Relaxed crystal structures

La3RhSn (Pnma), relaxed in r2SCAN:
{"group": "Pnma", "cell": {"a": 8.472, "b": 4.734, "c": 15.323}, "sites": [["La", "4c", 0.0277, 0.25, 0.1071], ["La", "4c", 0.1446, 0.25, 0.5091], ["La", "4c", 0.3088, 0.25, 0.7867], ["Rh", "4c", 0.1688, 0.25, 0.9392], ["Sn", "4c", 0.412, 0.25, 0.1748]]}

La3Pd2Sn3 (Cmcm), relaxed in r2SCAN:
{"group": "Cmcm", "cell": {"a": 4.713, "b": 11.331, "c": 15.94}, "sites": [["La", "4c", 0, 0.1326, 0.25], ["La", "8f", 0, 0.4061, 0.1074], ["Pd", "8f", 0, 0.3023, 0.6035], ["Sn", "4c", 0, 0.836, 0.25], ["Sn", "8f", 0, 0.1201, 0.0379]]}

La3IrSn (Pnma), relaxed in r2SCAN:
{"group": "Pnma", "cell": {"a": 8.591, "b": 4.685, "c": 15.403}, "sites": [["La", "4c", 0.0234, 0.25, 0.107], ["La", "4c", 0.1473, 0.25, 0.5078], ["La", "4c", 0.3132, 0.25, 0.7876], ["Ir", "4c", 0.1725, 0.25, 0.9416], ["Sn", "4c", 0.4067, 0.25, 0.1746]]}

LaPdSn (Pnma), relaxed in PBEsol:
{"group": "Pnma", "cell": {"a": 7.581, "b": 4.727, "c": 7.908}, "sites": [["La", "4c", 0.0169, 0.25, 0.697], ["Pd", "4c", 0.301, 0.25, 0.4144], ["Sn", "4c", 0.1813, 0.25, 0.0872]]}
